Relaxed crystal structures

Pb3Sn7O20 (Cmmm), relaxed in r2SCAN:
{"group": "Cmmm", "cell": {"a": 6.836, "b": 6.828, "c": 16.306}, "sites": [["Pb", "2a", 0, 0, 0], ["Pb", "4l", 0, 0.5, 0.3004], ["Sn", "2c", 0.5, 0, 0.5], ["Sn", "4k", 0, 0, 0.2006], ["Sn", "4k", 0, 0, 0.4022], ["Sn", "4l", 0, 0.5, 0.1005], ["O", "4h", 0.1945, 0, 0.5], ["O", "4i", 0, 0.3146, 0], ["O", "8n", 0, 0.302, 0.1964], ["O", "8n", 0, 0.3023, 0.4045], ["O", "8o", 0.1979, 0, 0.1044], ["O", "8o", 0.1853, 0, 0.3013]]}

HfSn2O4 (P42/mbc), relaxed in r2SCAN:
{"group": "P4_2/mbc", "cell": {"a": 8.765, "c": 6.271}, "sites": [["Hf", "4d", 0, 0.5, 0.25], ["Sn", "8h", 0.1529, 0.1671, 0], ["O", "8g", 0.6689, 0.1689, 0.25], ["O", "8h", 0.1004, 0.6214, 0]]}

Cd2SnO4 (Pbam), relaxed in r2SCAN:
{"group": "Pbam", "cell": {"a": 5.586, "b": 9.94, "c": 3.2}, "sites": [["Sn", "2a", 0, 0, 0], ["Cd", "4h", 0.0601, 0.3233, 0.5], ["O", "4h", 0.2346, 0.0406, 0.5], ["O", "4g", 0.3643, 0.3081, 0]]}

PbSn3O8 (Cmmm), relaxed in r2SCAN:
{"group": "Cmmm", "cell": {"a": 6.801, "b": 6.822, "c": 6.505}, "sites": [["Pb", "2a", 0, 0, 0], ["Sn", "2d", 0, 0, 0.5], ["Sn", "4l", 0, 0.5, 0.254], ["O", "4i", 0, 0.3148, 0], ["O", "4j", 0, 0.3055, 0.5], ["O", "8o", 0.1977, 0, 0.2605]]}

Cd2SnO4 (Imma), relaxed in r2SCAN:
{"group": "Imma", "cell": {"a": 6.412, "b": 6.46, "c": 9.468}, "sites": [["Sn", "4a", 0, 0, 0], ["Cd", "4d", 0.25, 0.25, 0.75], ["Cd", "4e", 0, 0.25, 0.3606], ["O", "8h", 0, 0.9901, 0.2147], ["O", "8i", 0.2172, 0.25, -0.0004]]}

Pb2Sn5O14 (P42/mnm), relaxed in r2SCAN:
{"group": "P4_2/mnm", "cell": {"a": 4.83, "c": 22.818}, "sites": [["Sn", "2a", 0, 0, 0], ["Pb", "4e", 0, 0, 0.1429], ["Sn", "4e", 0, 0, 0.286], ["Sn", "4e", 0, 0, 0.4301], ["O", "4f", 0.3055, 0.3055, 0], ["O", "8j", 0.3147, 0.3147, 0.1421], ["O", "8j", 0.302, 0.302, 0.2828], ["O", "8j", 0.3024, 0.3024, 0.4317]]}

Cd2SnO4 (P4122), relaxed in r2SCAN:
{"group": "P4_122", "cell": {"a": 6.567, "c": 9.066}, "sites": [["Cd", "4a", 0, 0.2461, 0], ["Sn", "4b", 0.5, 0.2507, 0], ["Cd", "4c", 0.2508, 0.2508, 0.375], ["O", "8d", 0.9635, 0.2736, 0.2538], ["O", "8d", 0.5219, 0.2737, 0.2297]]}

Cd2SnO4 (Pbca), relaxed in r2SCAN:
{"group": "Pbca", "cell": {"a": 5.534, "b": 5.674, "c": 11.614}, "sites": [["Sn", "4a", 0, 0, 0], ["Cd", "8c", -0.0075, 0.0582, 0.3353], ["O", "8c", 0.2025, 0.292, 0.0528], ["O", "8c", 0.8762, 0.9414, 0.1634]]}

PbSn3O8 (P2), relaxed in r2SCAN:
{"group": "P2", "cell": {"a": 4.804, "b": 5.811, "c": 5.304, "beta": 89.22}, "sites": [["Pb", "1a", 0, 0.17, 0], ["Sn", "1b", 0, 0.8278, 0.5], ["Sn", "1c", 0.5, 0.6649, 0], ["Sn", "1d", 0.5, 0.3364, 0.5], ["O", "2e", 0.2807, 0.3982, 0.1788], ["O", "2e", 0.2349, 0.1006, 0.6586], ["O", "2e", 0.7337, 0.6038, 0.3243], ["O", "2e", 0.7671, 0.8835, 0.824]]}

PbSn3O8 (Immm), relaxed in r2SCAN:
{"group": "Immm", "cell": {"a": 6.8, "b": 6.822, "c": 6.506}, "sites": [["Pb", "2a", 0, 0, 0], ["Sn", "2c", 0.5, 0.5, 0], ["Sn", "4j", 0.5, 0, 0.2493], ["O", "4g", 0, 0.3127, 0], ["O", "4h", 0, 0.3078, 0.5], ["O", "8m", 0.1977, 0, 0.2604]]}

PbSn3O8 (P-421m), relaxed in r2SCAN:
{"group": "P-42_1m", "cell": {"a": 4.817, "c": 13.007}, "sites": [["Pb", "2c", 0, 0.5, 0.1886], ["Sn", "2c", 0, 0.5, 0.4398], ["Sn", "2c", 0, 0.5, 0.6844], ["Sn", "2c", 0, 0.5, 0.9372], ["O", "4e", 0.3146, 0.8146, 0.1892], ["O", "4e", 0.3056, 0.8056, 0.4381], ["O", "4e", 0.3025, 0.8025, 0.6806], ["O", "4e", 0.3021, 0.8021, 0.9422]]}

PbSn3O8 (Cmmm), relaxed in r2SCAN:
{"group": "Cmmm", "cell": {"a": 6.816, "b": 6.809, "c": 19.515}, "sites": [["Pb", "2a", 0, 0, 0], ["Pb", "4l", 0, 0.5, 0.2516], ["Sn", "2d", 0, 0, 0.5], ["Sn", "4k", 0, 0, 0.1678], ["Sn", "4k", 0, 0, 0.3366], ["Sn", "4l", 0, 0.5, 0.0842], ["Sn", "4l", 0, 0.5, 0.4188], ["O", "4i", 0, 0.3146, 0], ["O", "4j", 0, 0.3058, 0.5], ["O", "8n", 0, 0.302, 0.1645], ["O", "8n", 0, 0.3024, 0.3388], ["O", "8o", 0.1979, 0, 0.0874], ["O", "8o", 0.1853, 0, 0.2522], ["O", "8o", 0.1942, 0, 0.4184]]}
